Relaxed crystal structures

Cu2Al2Se3S (C2), relaxed in HSEsol:
{"group": "C2", "cell": {"a": 12.097, "b": 5.498, "c": 5.496, "beta": 116.59}, "sites": [["Cu", "4c", 0.1184, 0, 0.8541], ["Al", "4c", 0.1227, 0.4809, 0.3787], ["Se", "2a", 0, 0.7335, 0], ["Se", "4c", 0.2502, 0.7352, 0.7497], ["S", "2b", 0, 0.2492, 0.5]]}

Cu16InAl15Se24S8 (P1), relaxed in HSEsol:
{"group": "P1", "cell": {"a": 12.311, "b": 12.187, "c": 11.015, "alpha": 116.89, "beta": 116.59, "gamma": 78.65}, "sites": [["Cu", "1a", 0.6321, 0.119, 0.8763], ["Cu", "1a", 0.1233, 0.3861, 0.0003], ["Cu", "1a", 0.8858, 0.617, -0.0011], ["Cu", "1a", 0.3714, 0.8837, 0.1252], ["Cu", "1a", 0.1377, 0.1191, 0.1297], ["Cu", "1a", 0.6215, 0.3824, 0.2487], ["Cu", "1a", 0.3851, 0.6188, 0.2477], ["Cu", "1a", 0.8706, 0.8789, 0.3682], ["Cu", "1a", 0.634, 0.1195, 0.37], ["Cu", "1a", 0.1211, 0.3827, 0.4999], ["Cu", "1a", 0.8856, 0.6236, 0.5019], ["Cu", "1a", 0.3709, 0.8821, 0.6238], ["Cu", "1a", 0.1388, 0.1199, 0.6238], ["Cu", "1a", 0.6189, 0.3857, 0.7515], ["Cu", "1a", 0.3863, 0.619, 0.7515], ["Cu", "1a", 0.8709, 0.8782, 0.8763], ["In", "1a", 0.8762, 0.125, 0.7574], ["Al", "1a", 0.8826, 0.3809, 0.1427], ["Al", "1a", 0.1258, 0.6241, 0.8818], ["Al", "1a", 0.1323, 0.878, 0.262], ["Al", "1a", 0.3733, 0.1238, 0.0061], ["Al", "1a", 0.3813, 0.3786, 0.3874], ["Al", "1a", 0.6253, 0.6237, 0.1322], ["Al", "1a", 0.6288, 0.876, 0.5112], ["Al", "1a", 0.8754, 0.1235, 0.2567], ["Al", "1a", 0.8806, 0.3815, 0.6344], ["Al", "1a", 0.1261, 0.6238, 0.3828], ["Al", "1a", 0.134, 0.8763, 0.762], ["Al", "1a", 0.3774, 0.1238, 0.5079], ["Al", "1a", 0.3816, 0.3782, 0.8873], ["Al", "1a", 0.6244, 0.6237, 0.6311], ["Al", "1a", 0.6305, 0.8777, 0.0121], ["Se", "1a", 0.0112, -0.0077, 0.6235], ["Se", "1a", 0.7453, 0.2603, 0.6241], ["Se", "1a", 1.0127, 0.2603, 0.0245], ["Se", "1a", 0.2536, 0.5008, 0.7586], ["Se", "1a", 0.0047, 0.7524, 0.7591], ["Se", "1a", 0.2535, 0.7511, 0.1316], ["Se", "1a", 0.5012, 0.0001, 0.8836], ["Se", "1a", 0.2532, 0.2514, 0.8816], ["Se", "1a", 0.5012, 0.2517, 0.2548], ["Se", "1a", 0.7539, 0.5006, 0.0099], ["Se", "1a", 0.5034, 0.7511, 0.0084], ["Se", "1a", 0.7521, 0.7523, 0.3817], ["Se", "1a", 0.0034, 0.0004, 0.1333], ["Se", "1a", 0.7543, 0.2508, 0.1325], ["Se", "1a", 1.0027, 0.2508, 0.5067], ["Se", "1a", 0.2545, 0.5022, 0.2599], ["Se", "1a", 0.0052, 0.7489, 0.255], ["Se", "1a", 0.2552, 0.7492, 0.6324], ["Se", "1a", 0.505, 0.0015, 0.384], ["Se", "1a", 0.2555, 0.2519, 0.3857], ["Se", "1a", 0.5039, 0.2511, 0.7584], ["Se", "1a", 0.7527, 0.5042, 0.5065], ["Se", "1a", 0.5013, 0.749, 0.5052], ["Se", "1a", 0.7514, 0.7481, 0.8824], ["S", "1a", 0.7455, -0.0079, 0.7515], ["S", "1a", 0.0033, 0.5011, 0.8736], ["S", "1a", 0.2524, 0.0013, 1.0007], ["S", "1a", 0.5035, 0.5007, 0.125], ["S", "1a", 0.7534, 0.0005, 0.2494], ["S", "1a", 0.0041, 0.5039, 0.38], ["S", "1a", 0.2554, 0.0005, 0.4994], ["S", "1a", 0.5024, 0.5019, 0.625]]}
